Relaxed structures from a DFT study of an interstitial O2 molecule in amorphous In2O3

They can include metastable forms and reference structures, such as a clean host or a free molecule. Learned potentials proposed many of the starting structures, and made any amorphous part.

A periodic cell (In72O110, net moment 2 μB), relaxed in r2SCAN:
182
Lattice="13.4364 0 0 0 13.4364 0 0 0 13.4364" pbc="T T T"
O 12.658 12.016 0.061
O 1.941 3.782 0.191
O 11.089 4.058 0.216
In 7.317 9.691 0.333
O 12.336 1.687 0.36
O 8.482 2.2 0.45
O 6.371 7.691 0.488
In 2.24 8.957 0.457
In 6.896 3.562 0.586
O 11.03 7.001 0.616
O 0.252 9.44 0.621
O 1.793 6.979 0.845
In 2.361 0.142 1.007
In 13.233 3.794 0.988
O 8.019 5.365 1.059
O 9.456 13.051 1.073
O 10.75 10.422 1.286
O 5.518 10.724 1.265
In 13.113 7.148 1.382
O 6.753 0.434 1.572
In 3.697 3.906 1.585
In 10.281 5.314 1.647
In 10.046 8.525 1.802
O 4.471 5.86 1.912
In 12.75 10.731 2
O 3.288 1.727 2.192
O 5.705 3.35 2.214
O 8.092 10.345 2.155
In 6.504 6.465 2.257
O 0.893 0.243 2.373
In 12.323 0.916 2.373
In 8.655 1.198 2.375
O 3.041 8.868 2.419
O 12.508 5.399 2.49
In 6.674 12.029 2.628
O 11.996 8.542 2.699
O 2.843 11.782 2.678
O 13.376 2.781 2.818
In 9.855 11.645 2.833
O 2.063 4.576 2.867
O 8.627 7.483 2.917
O 10.54 1.837 2.98
In 2.803 6.547 2.983
In 4.834 9.644 3.014
O 11.84 12.406 2.997
In 5.363 1.518 3.127
O 9.625 4.63 3.384
O 0.933 7.545 3.427
O 5.004 12.986 3.504
In 1.697 1.844 3.641
O 5.852 7.972 3.671
O 2.537 12.311 3.729
O 8.419 12.858 3.663
O 0.452 10.829 3.781
O 7.451 1.936 4.019
In 0.245 4.573 4.094
In 7.79 9.142 4.088
In 1.785 9.333 4.141
O 6.846 5.54 4.17
O 9.758 9.962 4.153
O 6.293 10.657 4.236
In 12.458 7.648 4.524
In 10.378 3.153 4.618
In 8.895 6.151 4.713
O 3.666 10.114 4.843
O 0.328 0.87 4.957
O 4.791 2.566 4.962
In 13.167 12.357 5.049
In 6.784 3.642 5.112
O 3.431 6.194 5.08
O 1.692 3.254 5.284
O 10.814 6.667 5.333
In 4.774 11.925 5.303
In 8.123 0.416 5.473
In 5.589 6.746 5.496
O 12.182 3.724 5.551
O 0.054 6.081 5.571
O 11.188 12.301 5.637
O 7.888 7.832 5.744
O 8.812 4.249 5.828
O 12.589 9.255 5.885
In 10.811 10.303 5.854
O 9.797 1.616 5.996
In 3.509 4.157 6.064
O 1.827 8.688 6.147
O 6.329 13.1 6.084
O 3.527 13.271 6.412
In 0.059 2.295 6.461
O 5.55 4.836 6.472
In 5.11 1.227 6.733
In 1.573 6.714 6.842
In 3.772 9.317 6.905
O 6.963 2.408 6.998
In 11.68 5.664 7
O 8.711 12.555 7.018
O 0.156 11.927 7.135
O 4.945 7.696 7.238
O 5.06 10.956 7.248
In 10.588 13.428 7.297
In 0.552 9.912 7.403
In 9.034 2.959 7.51
O 9.916 9.972 7.608
O 12.28 1.165 7.736
In 8.788 8.272 7.678
O 4.129 2.776 7.753
O 2.603 5.217 7.815
In 6.95 11.78 7.877
O 0.985 2.814 8.237
O 10.728 4.131 8.24
O 10.485 7.001 8.178
O 2.506 10.469 8.22
In 5.993 3.908 8.328
O 13.336 6.136 8.269
O 7.743 6.607 8.318
In 3.6 12.273 8.297
O 1.974 7.941 8.703
O 7.125 9.528 8.658
O 5.425 13.377 8.679
O 9.747 1.432 8.873
In 13.309 13.105 8.947
O 2.012 0.056 9.089
In 2.739 2.047 9.095
O 8.055 4.038 9.075
In 6.135 7.597 9.075
O 12.854 9.475 9.074
O 11.123 12.322 9.175
In 9.365 5.702 9.311
In 0.844 4.534 9.361
In 10.966 10.235 9.406
O 5.167 5.471 9.482
In 3.283 6.394 9.518
In 11.542 2.564 9.556
O 7.871 12.058 9.767
In 0.135 7.656 9.88
O 4.355 8.18 10.083
O 5.938 2.757 10.219
O 9.426 9.015 10.194
In 2.807 9.574 10.177
In 9.443 13.323 10.23
O 12.865 1.183 10.395
O 2.669 3.675 10.485
O 12.631 4.086 10.533
O 3.747 11.443 10.529
In 5.764 0.63 10.59
O 1.48 6.124 10.638
In 7.741 10.168 10.619
O 3.684 1.1 10.896
In 8.048 3.005 10.87
O 0.419 12.113 10.925
O 6.827 7.266 11.105
O 10.106 3.062 11.193
In 2.37 12.874 11.226
O 7.848 0.958 11.308
In 5.095 4.44 11.338
O 12.145 7.243 11.295
O 9.655 6.076 11.404
O 1.204 9.033 11.374
O 11.306 10.238 11.666
In 10.447 8.208 11.845
In 11.629 5.26 11.906
O 10.606 0.147 11.992
O 3.92 6.07 12.013
O 6.203 9.855 11.969
O 7.097 4.447 12.124
In 13.33 10.446 12.115
In 12.888 0.3 12.237
In 2.833 2.519 12.219
In 5.115 7.858 12.155
O 5.747 12.975 12.362
O 8.43 11.325 12.544
In 1.905 5.7 12.629
O 3.687 9.32 12.589
In 4.697 11.213 12.648
O 1.532 0.92 12.658
In 7.927 6.478 12.664
In 10.402 2.134 13.033
O 4.655 3.272 13.079
In 10.464 11.711 13.079
O 13.312 5.5 13.205
O 2.818 12.002 13.237
In 7.667 13.301 13.155
O 8.937 8.393 13.273

A periodic cell (In72O110, net moment 2 μB), relaxed in HSE06:
182
Lattice="13.4364 0 0 0 13.4364 0 0 0 13.4364" pbc="T T T"
O 12.636 12.046 0.043
O 1.916 3.79 0.17
O 11.087 4.066 0.202
O 12.321 1.692 0.346
In 7.322 9.672 0.341
O 8.526 2.21 0.491
O 6.375 7.692 0.504
In 2.256 8.967 0.52
In 6.971 3.571 0.633
O 11.037 6.985 0.648
O 0.306 9.534 0.625
O 1.76 7.004 0.84
In 2.343 0.208 0.971
In 13.239 3.791 0.982
O 8.021 5.389 1.079
O 9.449 13.019 1.065
O 10.772 10.407 1.288
O 5.524 10.707 1.278
In 13.115 7.12 1.408
O 6.777 0.402 1.548
In 3.691 3.904 1.548
In 10.307 5.299 1.656
In 10.072 8.514 1.804
O 4.47 5.847 1.912
In 12.763 10.754 2.009
O 8.099 10.335 2.148
O 3.28 1.734 2.197
O 5.687 3.31 2.155
O 0.884 0.265 2.332
In 12.315 0.907 2.348
In 6.49 6.468 2.268
In 8.666 1.164 2.369
O 12.524 5.379 2.493
O 3.063 8.863 2.455
In 6.684 12.015 2.616
O 12.026 8.518 2.699
O 2.81 11.831 2.74
O 13.367 2.775 2.802
O 2.055 4.577 2.838
In 9.86 11.628 2.819
O 8.662 7.495 2.932
O 10.539 1.804 2.995
In 2.814 6.521 3.005
In 4.857 9.632 3.035
O 11.836 12.404 2.988
In 5.37 1.518 3.13
O 9.652 4.627 3.385
O 0.963 7.539 3.454
O 5.05 12.989 3.519
In 1.678 1.847 3.619
O 5.879 7.97 3.682
O 8.428 12.841 3.651
O 0.472 10.835 3.79
O 2.568 12.38 3.768
O 7.454 1.932 4.004
In 0.25 4.56 4.094
In 7.816 9.134 4.093
O 6.858 5.529 4.171
In 1.794 9.332 4.158
O 9.764 9.979 4.164
O 6.316 10.648 4.231
In 12.473 7.637 4.533
In 10.375 3.135 4.612
In 8.91 6.142 4.705
O 3.68 10.134 4.845
O 0.376 0.848 4.965
O 4.816 2.568 4.958
O 3.503 6.158 5.035
In 6.79 3.634 5.126
In 13.194 12.35 5.077
O 1.701 3.253 5.257
O 10.833 6.645 5.326
In 4.823 11.929 5.313
In 8.133 0.399 5.447
O 12.184 3.695 5.519
In 5.599 6.726 5.499
O 0.057 6.066 5.575
O 7.921 7.821 5.742
O 11.231 12.273 5.666
O 8.812 4.234 5.813
O 12.605 9.247 5.878
In 10.825 10.287 5.858
O 9.775 1.611 5.994
In 3.508 4.176 6.057
O 6.345 13.133 6.103
O 1.851 8.677 6.157
In 0.049 2.287 6.436
O 3.568 13.258 6.424
O 5.555 4.828 6.481
In 5.107 1.243 6.726
In 1.509 6.73 6.889
In 3.808 9.33 6.882
O 6.947 2.429 7.018
In 11.653 5.667 7.012
O 8.719 12.543 6.99
O 0.194 11.909 7.146
O 4.977 7.721 7.221
O 5.098 10.967 7.247
In 10.583 13.424 7.287
In 0.571 9.903 7.407
In 9.017 2.958 7.503
O 9.927 9.931 7.597
O 12.284 1.139 7.704
O 4.108 2.771 7.743
In 8.756 8.27 7.688
O 2.6 5.251 7.785
In 6.957 11.833 7.889
O 0.951 2.846 8.196
O 10.713 4.118 8.22
O 10.433 6.972 8.168
O 2.546 10.454 8.201
In 5.966 3.906 8.341
O 13.302 6.135 8.284
In 3.615 12.272 8.298
O 7.715 6.629 8.373
O 1.938 7.937 8.719
O 7.112 9.51 8.709
O 5.436 13.368 8.707
O 9.745 1.428 8.854
In 13.305 13.112 8.936
O 12.827 9.452 9.034
O 2.012 0.058 9.07
In 2.69 2.054 9.054
O 8.046 4.032 9.077
In 6.106 7.608 9.107
O 11.122 12.32 9.162
In 9.334 5.696 9.318
In 0.788 4.527 9.376
In 10.963 10.245 9.39
O 5.114 5.446 9.491
In 3.248 6.377 9.524
In 11.51 2.57 9.551
O 7.93 12.056 9.742
In 0.123 7.674 9.902
O 4.319 8.16 10.099
O 5.932 2.784 10.241
O 9.425 9.058 10.21
In 2.799 9.575 10.158
In 9.459 13.345 10.231
O 12.818 1.18 10.373
O 2.538 3.649 10.43
O 12.568 4.103 10.527
O 3.719 11.434 10.535
In 5.734 0.666 10.604
O 1.456 6.123 10.646
In 7.739 10.207 10.627
O 3.666 1.123 10.87
In 8.032 2.992 10.863
O 0.428 12.143 10.929
O 10.075 3.026 11.183
O 6.726 7.127 11.151
In 2.378 12.894 11.22
O 7.833 0.955 11.313
O 12.127 7.256 11.3
O 1.184 9.077 11.334
In 5.162 4.511 11.382
O 9.645 6.085 11.4
O 11.327 10.242 11.667
In 10.44 8.235 11.828
In 11.624 5.289 11.92
O 10.589 0.142 11.994
O 3.892 6.072 12.034
O 6.213 9.829 11.976
In 13.342 10.482 12.123
In 12.881 0.316 12.218
In 2.807 2.561 12.164
O 7.132 4.408 12.17
In 5.085 7.856 12.189
O 5.767 12.936 12.32
O 8.438 11.307 12.545
O 1.521 0.955 12.622
In 1.885 5.716 12.637
O 3.681 9.324 12.634
In 7.935 6.484 12.681
In 4.697 11.205 12.651
In 10.402 2.142 13.019
O 4.594 3.305 13.032
In 10.471 11.704 13.08
In 7.667 13.268 13.138
O 13.302 5.501 13.213
O 2.865 12.082 13.231
O 8.947 8.38 13.268

A periodic cell (In72O110, charge -1, net moment 1 μB), relaxed in r2SCAN:
182
Lattice="13.4364 0 0 0 13.4364 0 0 0 13.4364" pbc="T T T"
O 1.987 3.804 0.267
O 0.075 9.258 0.35
O 11.111 4.05 0.367
In 7.31 9.695 0.4
O 12.313 1.626 0.455
O 8.393 2.157 0.473
O 11.017 6.989 0.623
O 6.358 7.72 0.584
In 6.839 3.59 0.698
In 2.168 9.2 0.739
In 13.329 3.558 0.815
O 1.813 7.108 0.878
O 8.024 5.373 1.133
O 9.362 13.048 1.11
In 13.133 7.222 1.336
O 10.677 10.46 1.274
O 5.556 10.729 1.288
O 6.69 0.468 1.778
In 3.736 3.909 1.772
In 10.369 5.368 1.797
In 10.071 8.556 1.822
In 12.78 10.708 1.808
In 2.58 12.613 1.907
O 4.557 5.815 2.069
O 8.084 10.352 2.233
O 1.476 10.729 2.233
O 1.02 0.409 2.287
In 8.673 1.212 2.426
O 5.806 3.272 2.41
In 6.561 6.499 2.352
O 3.332 1.935 2.472
O 3.268 8.701 2.488
In 12.424 0.868 2.619
O 12.061 8.712 2.651
In 6.701 12.041 2.678
O 13.353 2.932 2.785
O 12.38 5.839 2.836
In 9.928 11.655 2.92
O 10.596 1.798 3.009
O 2.042 4.716 2.969
In 2.837 6.642 3
O 8.694 7.506 2.982
O 11.963 12.261 3.028
O 4.4 12.726 3.025
In 4.928 9.669 3.057
In 5.221 1.41 3.236
O 9.669 4.695 3.51
O 1.007 7.734 3.461
In 1.65 1.916 3.667
O 8.475 12.885 3.724
O 5.955 8.033 3.784
O 7.942 2.233 4.123
In 0.2 4.635 4.093
In 1.791 9.57 4.057
In 7.829 9.194 4.161
O 9.798 9.944 4.184
O 6.911 5.605 4.267
O 6.306 10.792 4.292
In 12.509 7.589 4.398
O 2.078 12.562 4.433
In 10.232 3.087 4.663
O 13.377 1.113 4.784
In 8.965 6.209 4.825
O 3.712 10.216 4.763
O 1.178 11.654 4.804
O 5.98 0.259 5.008
O 4.794 2.717 5.028
In 6.791 3.698 5.12
In 4.566 12.094 5.125
O 3.466 6.226 5.156
O 1.634 3.261 5.363
In 8.022 0.555 5.461
O 10.83 6.924 5.469
O 12.052 3.836 5.624
O 0.088 6.121 5.634
In 5.678 6.786 5.606
O 12.864 9.4 5.593
In 13.002 12.775 5.749
O 7.863 7.866 5.832
In 10.965 10.115 5.844
O 11.043 12.187 5.773
O 8.835 4.327 5.98
O 1.994 8.786 6.042
O 9.806 1.585 6.133
In 3.525 4.16 6.092
In 13.391 2.456 6.521
O 3.539 13.373 6.488
O 5.593 4.87 6.564
In 1.794 6.752 6.605
In 5.117 1.294 6.737
In 3.898 9.433 6.809
O 6.971 2.36 7.003
In 11.675 5.686 7.031
O 8.331 12.731 7.046
O 5.122 11.147 7.06
O 4.932 7.753 7.308
O 12.431 0.777 7.395
In 0.681 9.748 7.438
In 10.389 13.357 7.391
O 9.811 10.004 7.51
O 0.159 11.746 7.47
In 9.034 2.964 7.594
O 4.112 2.777 7.838
O 2.569 5.196 7.769
In 8.747 8.266 7.769
In 6.919 11.615 8.046
O 10.415 6.967 8.217
O 2.672 10.432 8.257
In 3.595 12.324 8.347
O 0.853 2.784 8.385
In 5.96 3.931 8.406
O 10.713 4.116 8.395
O 13.187 5.935 8.447
O 7.681 6.619 8.433
O 1.797 7.885 8.495
O 5.497 13.354 8.646
O 12.618 9.253 8.798
O 6.994 9.539 8.774
O 9.797 1.423 8.936
In 13.297 13.095 9.054
O 2.022 0.086 9.151
In 2.706 2.079 9.205
O 8.017 4.011 9.154
In 6.058 7.566 9.206
O 10.995 12.306 9.197
In 10.888 10.223 9.328
In 9.327 5.685 9.381
In 3.177 6.424 9.395
In 0.76 4.483 9.567
O 5.068 5.48 9.561
In 11.413 2.681 9.823
In 0.035 7.589 9.793
O 7.938 11.983 9.841
O 9.347 8.967 10.127
O 4.231 8.123 10.155
O 5.885 2.773 10.281
In 2.846 9.648 10.276
In 9.426 13.344 10.331
O 12.636 1.132 10.381
In 5.745 0.616 10.612
O 3.759 11.521 10.605
O 2.662 3.642 10.65
O 1.504 6.153 10.687
In 7.711 10.125 10.747
O 12.632 4.028 10.891
O 0.41 12.12 10.948
O 3.721 1.09 10.96
In 7.944 3.033 10.997
O 1.05 9.103 11.018
O 6.749 7.325 11.218
O 7.797 0.957 11.327
O 9.984 3.078 11.367
In 4.962 4.416 11.424
O 12.132 7.268 11.356
In 2.356 12.905 11.391
O 9.613 6.087 11.466
O 11.193 10.26 11.568
In 10.393 8.224 11.808
O 6.121 9.84 12.043
In 13.236 10.39 11.996
O 10.553 0.18 12.086
In 11.597 5.361 12.114
O 7.002 4.482 12.213
In 12.887 0.306 12.29
O 3.953 6.043 12.26
In 5.006 7.871 12.296
In 2.866 2.4 12.426
O 5.753 12.979 12.419
O 1.42 0.963 12.524
O 3.514 9.339 12.634
O 8.364 11.313 12.602
In 1.924 5.761 12.724
In 7.876 6.483 12.74
In 4.67 11.222 12.726
In 10.402 11.718 13.084
In 10.375 2.132 13.19
O 4.68 3.236 13.226
In 7.619 13.352 13.238
O 8.923 8.409 13.279
O 13.334 5.479 13.377
O 2.843 12.012 13.378
O 12.583 11.951 13.417

A periodic cell (In72O110, charge -1, net moment 1 μB), relaxed in HSE06:
182
Lattice="13.4364 0 0 0 13.4364 0 0 0 13.4364" pbc="T T T"
O 1.966 3.809 0.248
O 0.091 9.274 0.342
O 12.306 1.63 0.45
O 11.115 4.052 0.36
In 7.32 9.68 0.394
O 8.425 2.154 0.511
O 6.355 7.735 0.599
In 6.888 3.59 0.716
O 11.03 6.966 0.655
In 13.334 3.551 0.809
In 2.17 9.197 0.751
O 1.798 7.118 0.88
O 7.979 5.392 1.14
O 9.34 13.02 1.102
In 13.14 7.229 1.348
O 10.682 10.433 1.255
O 5.57 10.725 1.292
In 3.738 3.905 1.742
O 6.7 0.443 1.776
In 10.463 5.346 1.838
In 10.09 8.533 1.807
In 12.783 10.706 1.789
In 2.575 12.618 1.904
O 4.553 5.803 2.07
O 8.092 10.338 2.22
O 1.483 10.726 2.228
O 1.027 0.413 2.302
In 8.687 1.191 2.432
O 5.792 3.241 2.358
In 6.544 6.493 2.354
O 3.334 1.965 2.496
O 3.284 8.695 2.487
In 12.432 0.86 2.627
O 12.075 8.703 2.657
In 6.721 12.027 2.664
O 13.35 2.939 2.78
O 12.415 5.839 2.846
In 9.922 11.636 2.886
O 10.605 1.771 3.039
O 2.042 4.726 2.953
In 2.844 6.635 2.995
O 8.73 7.516 2.994
In 4.95 9.656 3.049
O 11.942 12.258 2.968
O 4.373 12.746 3.037
In 5.22 1.407 3.227
O 9.675 4.673 3.497
O 1.028 7.743 3.489
In 1.644 1.935 3.652
O 8.489 12.872 3.715
O 5.978 8.031 3.781
In 1.835 9.567 4.044
O 7.932 2.219 4.117
In 0.223 4.639 4.101
In 7.85 9.182 4.152
O 9.789 9.981 4.203
O 6.916 5.598 4.268
O 6.321 10.787 4.267
In 12.525 7.591 4.419
O 2.042 12.5 4.476
In 10.238 3.079 4.67
O 13.409 1.098 4.802
In 8.976 6.196 4.808
O 3.741 10.22 4.751
O 1.143 11.613 4.802
O 5.986 0.269 4.998
O 4.815 2.732 5.027
In 6.806 3.694 5.136
O 3.492 6.237 5.132
In 4.596 12.094 5.118
O 1.643 3.267 5.346
In 8.028 0.539 5.442
O 10.856 6.846 5.444
O 12.058 3.826 5.624
O 0.115 6.119 5.642
In 5.694 6.783 5.607
O 12.821 9.357 5.656
O 7.89 7.855 5.822
In 10.958 10.145 5.847
O 11.09 12.199 5.805
In 13.037 12.791 5.81
O 8.833 4.31 5.965
O 2.007 8.823 6.043
O 9.787 1.587 6.138
In 3.538 4.17 6.077
In 13.398 2.463 6.511
O 3.576 13.363 6.487
O 5.601 4.875 6.569
In 1.832 6.779 6.559
In 5.115 1.308 6.717
In 3.917 9.455 6.802
O 6.953 2.37 7.019
In 11.677 5.678 7.043
O 5.143 11.156 7.045
O 8.331 12.729 7.031
O 4.963 7.786 7.285
O 12.442 0.783 7.407
In 10.386 13.37 7.392
In 0.678 9.736 7.455
O 9.819 9.98 7.51
O 0.192 11.743 7.503
In 9.015 2.965 7.591
O 2.601 5.237 7.714
O 4.102 2.771 7.827
In 8.735 8.265 7.764
In 6.915 11.642 8.055
O 10.377 6.944 8.191
O 2.703 10.428 8.262
In 3.596 12.332 8.341
O 0.843 2.815 8.359
In 5.928 3.93 8.414
O 10.686 4.105 8.401
O 13.138 5.909 8.501
O 7.665 6.664 8.484
O 1.756 7.87 8.467
O 5.492 13.338 8.677
O 12.616 9.263 8.823
O 6.971 9.566 8.805
O 9.783 1.425 8.932
O 2.025 0.094 9.138
O 7.997 4.019 9.145
In 13.301 13.104 9.07
In 2.679 2.085 9.175
In 6.035 7.592 9.23
O 10.984 12.311 9.188
In 10.884 10.236 9.319
In 9.308 5.684 9.376
In 3.142 6.413 9.382
In 0.709 4.464 9.611
O 5.026 5.466 9.569
In 11.38 2.684 9.834
In 0.028 7.589 9.795
O 7.967 12.003 9.825
O 9.332 9.007 10.129
O 4.196 8.107 10.151
O 5.873 2.792 10.291
In 2.85 9.657 10.276
In 9.432 13.363 10.335
O 12.604 1.133 10.384
In 5.724 0.636 10.624
O 2.547 3.618 10.608
O 3.738 11.518 10.629
O 1.494 6.153 10.691
In 7.709 10.176 10.745
O 3.709 1.105 10.947
O 12.578 4.028 10.913
In 7.931 3.022 10.973
O 1.054 9.121 11.001
O 0.42 12.136 10.958
O 6.673 7.227 11.25
O 7.782 0.959 11.335
O 9.952 3.044 11.366
O 12.115 7.283 11.358
In 2.364 12.919 11.402
In 5.02 4.474 11.456
O 9.607 6.094 11.456
O 11.2 10.261 11.559
In 10.375 8.239 11.77
O 6.134 9.825 12.042
In 13.236 10.395 11.981
O 10.538 0.172 12.093
In 11.594 5.391 12.133
O 7.034 4.447 12.232
In 12.891 0.311 12.29
O 3.934 6.047 12.281
In 4.99 7.867 12.323
In 2.841 2.435 12.377
O 5.772 12.954 12.397
O 1.416 0.978 12.506
O 8.37 11.301 12.598
In 1.91 5.77 12.73
O 3.523 9.342 12.663
In 4.678 11.216 12.73
In 7.879 6.482 12.75
In 10.405 11.709 13.079
In 10.378 2.137 13.182
O 4.64 3.261 13.188
In 7.621 13.34 13.233
O 8.932 8.388 13.265
O 13.33 5.482 13.389
O 12.575 11.949 13.397
O 2.88 12.05 13.385

A periodic cell (In72O110, charge -2), relaxed in r2SCAN:
182
Lattice="13.4364 0 0 0 13.4364 0 0 0 13.4364" pbc="T T T"
O 1.991 3.803 0.284
O 0.049 9.232 0.324
O 12.284 1.633 0.437
O 11.1 4.048 0.367
In 7.312 9.702 0.395
O 8.388 2.168 0.473
O 11.008 6.966 0.624
O 6.364 7.718 0.578
In 6.825 3.593 0.699
In 2.15 9.205 0.745
In 13.333 3.536 0.824
O 1.803 7.113 0.884
O 8.018 5.371 1.133
O 9.379 13.056 1.096
O 10.667 10.432 1.235
In 13.123 7.214 1.329
O 5.569 10.715 1.295
O 6.717 0.468 1.775
In 3.721 3.917 1.81
In 10.376 5.354 1.81
In 10.064 8.54 1.81
In 12.755 10.689 1.791
In 2.507 12.591 1.998
O 0.967 0.495 2.118
O 4.556 5.824 2.069
O 8.101 10.358 2.217
O 1.427 10.694 2.193
In 8.674 1.209 2.431
O 5.798 3.282 2.415
In 6.559 6.493 2.353
O 3.337 1.95 2.523
O 3.279 8.728 2.474
In 12.405 0.851 2.603
O 12.051 8.695 2.647
In 6.664 12.049 2.719
O 13.344 2.939 2.801
O 12.392 5.839 2.846
In 9.9 11.638 2.882
O 10.591 1.803 3.012
O 2.043 4.768 2.963
In 2.845 6.686 2.998
O 8.696 7.498 2.983
O 11.924 12.251 2.973
O 4.476 12.749 2.975
In 4.94 9.671 3.087
In 5.243 1.417 3.25
O 9.667 4.672 3.514
O 1.027 7.778 3.49
In 1.633 1.818 3.667
O 8.472 12.88 3.726
O 5.953 8.009 3.786
O 7.882 2.198 4.122
In 0.23 4.621 4.095
In 1.759 9.647 4.09
In 7.838 9.194 4.16
O 9.811 9.942 4.176
O 2.257 12.577 4.241
O 6.922 5.593 4.269
O 6.343 10.748 4.302
In 12.528 7.579 4.397
In 10.262 3.08 4.676
O 13.384 1.079 4.776
In 8.971 6.201 4.824
O 3.734 10.217 4.764
O 1.262 11.652 4.803
O 5.93 0.223 5.053
O 4.812 2.719 5.052
In 6.798 3.695 5.136
O 3.489 6.22 5.146
In 4.314 12.206 5.103
O 1.647 3.239 5.346
In 7.991 0.533 5.464
O 10.847 6.893 5.458
O 12.07 3.819 5.642
O 0.108 6.11 5.643
In 5.684 6.785 5.604
O 12.889 9.388 5.598
In 13.141 12.709 5.747
O 7.875 7.854 5.83
In 10.994 10.127 5.822
O 11.145 12.186 5.765
O 8.845 4.312 5.98
O 9.797 1.573 6.116
In 3.53 4.147 6.094
O 2.03 8.802 6.056
In 13.426 2.434 6.518
O 3.475 0.031 6.605
O 5.605 4.878 6.574
In 1.836 6.766 6.565
In 5.123 1.293 6.776
In 3.936 9.471 6.801
O 6.978 2.356 7.021
In 11.688 5.671 7.031
O 5.084 11.222 7.038
O 8.363 12.717 7.04
O 4.934 7.764 7.303
In 10.441 13.356 7.349
O 12.481 0.761 7.388
In 0.712 9.726 7.465
O 9.825 9.995 7.481
O 0.168 11.712 7.528
In 9.033 2.947 7.594
O 2.575 5.206 7.749
In 8.748 8.268 7.764
O 4.125 2.8 7.865
In 6.902 11.634 8.015
O 10.411 6.958 8.204
O 2.701 10.415 8.293
O 0.878 2.782 8.393
In 5.96 3.943 8.418
O 10.705 4.109 8.395
O 7.679 6.626 8.438
In 3.593 12.329 8.389
O 13.154 5.896 8.489
O 1.763 7.86 8.479
O 5.511 13.363 8.67
O 12.606 9.225 8.789
O 6.97 9.553 8.753
O 9.815 1.415 8.915
In 13.306 13.092 9.07
O 2.019 0.088 9.207
In 2.723 2.071 9.223
O 8.015 4.008 9.154
In 6.05 7.572 9.203
O 10.991 12.304 9.179
In 10.89 10.224 9.302
In 9.327 5.678 9.371
In 3.162 6.432 9.381
In 0.76 4.465 9.592
O 5.059 5.493 9.568
In 11.407 2.681 9.825
In 0.024 7.571 9.792
O 7.921 11.987 9.823
O 9.328 8.979 10.099
O 4.219 8.12 10.157
O 5.881 2.78 10.294
In 2.858 9.664 10.318
In 9.42 13.339 10.303
O 12.615 1.125 10.381
In 5.752 0.613 10.631
O 3.764 11.538 10.639
O 2.679 3.643 10.668
O 1.506 6.145 10.695
In 7.686 10.133 10.731
O 12.626 4.014 10.912
O 3.736 1.091 10.988
In 7.932 3.039 11.003
O 1.044 9.097 10.999
O 0.412 12.113 10.964
O 6.749 7.349 11.213
O 7.803 0.959 11.326
O 9.972 3.088 11.358
In 4.943 4.421 11.428
O 12.122 7.265 11.362
In 2.353 12.91 11.429
O 9.605 6.089 11.456
O 11.183 10.255 11.538
In 10.375 8.226 11.775
O 6.104 9.857 12.046
In 13.224 10.375 11.983
O 10.537 0.177 12.066
In 11.589 5.36 12.126
O 6.991 4.495 12.212
In 12.876 0.303 12.293
O 3.953 6.054 12.279
In 5.003 7.884 12.3
O 5.763 12.98 12.435
O 1.393 1.005 12.472
In 2.876 2.397 12.451
O 3.498 9.351 12.634
O 8.362 11.31 12.585
In 1.926 5.758 12.738
In 7.868 6.487 12.739
In 4.659 11.24 12.78
In 10.398 11.714 13.062
In 10.36 2.132 13.177
O 4.683 3.246 13.24
In 7.628 13.35 13.247
O 8.92 8.404 13.262
O 13.335 5.464 13.382
O 12.565 11.94 13.398
O 2.841 12.046 13.428
